Relaxed crystal structures

K2CuTaS4 (Fddd), relaxed in HSE06:
{"group": "Fddd", "origin": 2, "cell": {"a": 5.553, "b": 13.394, "c": 23.516}, "sites": [["Ta", "8a", 0.125, 0.125, 0.125], ["Cu", "8b", 0.125, 0.125, 0.625], ["K", "16g", 0.125, 0.125, 0.4471], ["S", "32h", 0.8836, 0.2243, 0.1794]]}

Cs2CuTaS4 (Fddd), relaxed in HSE06:
{"group": "Fddd", "origin": 2, "cell": {"a": 5.657, "b": 14.376, "c": 25.305}, "sites": [["Cu", "8a", 0.125, 0.125, 0.125], ["Ta", "8b", 0.125, 0.125, 0.625], ["Cs", "16g", 0.125, 0.125, 0.4482], ["S", "32h", 0.863, 0.216, 0.1761]]}

Ba2CuAlS4 (Fddd), relaxed in HSE06:
{"group": "Fddd", "origin": 2, "cell": {"a": 5.354, "b": 13.03, "c": 22.72}, "sites": [["Cu", "8a", 0.125, 0.125, 0.125], ["Al", "8b", 0.125, 0.125, 0.625], ["Ba", "16g", 0.125, 0.125, 0.4459], ["S", "32h", 0.8522, 0.2302, 0.1822]]}

CsCuAl2S4 (Pma2), relaxed in HSE06:
{"group": "Pma2", "cell": {"a": 15.492, "b": 5.277, "c": 5.287}, "sites": [["Cu", "2a", 0, 0, 0], ["Al", "2a", 0, 0, 0.4974], ["Al", "2b", 0, 0.5, 0.0032], ["S", "4d", 0.0871, 0.2566, 0.2561], ["S", "4d", 0.0859, 0.743, 0.7425], ["Cs", "2c", 0.25, 0.2349, 0.7639]]}

Ba2CuAlS4 (Fddd), relaxed in HSE06:
{"group": "Fddd", "origin": 2, "cell": {"a": 5.215, "b": 13.163, "c": 23.074}, "sites": [["Al", "8a", 0.125, 0.125, 0.125], ["Cu", "8b", 0.125, 0.125, 0.625], ["Ba", "16g", 0.125, 0.125, 0.4464], ["S", "32h", 0.8863, 0.2322, 0.1801]]}

Ra2CuAlS4 (Fddd), relaxed in HSE06:
{"group": "Fddd", "origin": 2, "cell": {"a": 5.439, "b": 13.204, "c": 23.204}, "sites": [["Cu", "8a", 0.125, 0.125, 0.125], ["Al", "8b", 0.125, 0.125, 0.625], ["Ra", "16g", 0.125, 0.125, 0.4462], ["S", "32h", 0.8532, 0.2279, 0.1809]]}

Ba2CuAlS4 (I-4), relaxed in HSE06:
{"group": "I-4", "cell": {"a": 7.087, "c": 7.818}, "sites": [["Al", "2a", 0, 0, 0], ["Cu", "2c", 0, 0.5, 0.25], ["Ba", "2b", 0, 0, 0.5], ["Ba", "2d", 0, 0.5, 0.75], ["S", "8g", 0.1565, 0.2313, 0.1398]]}
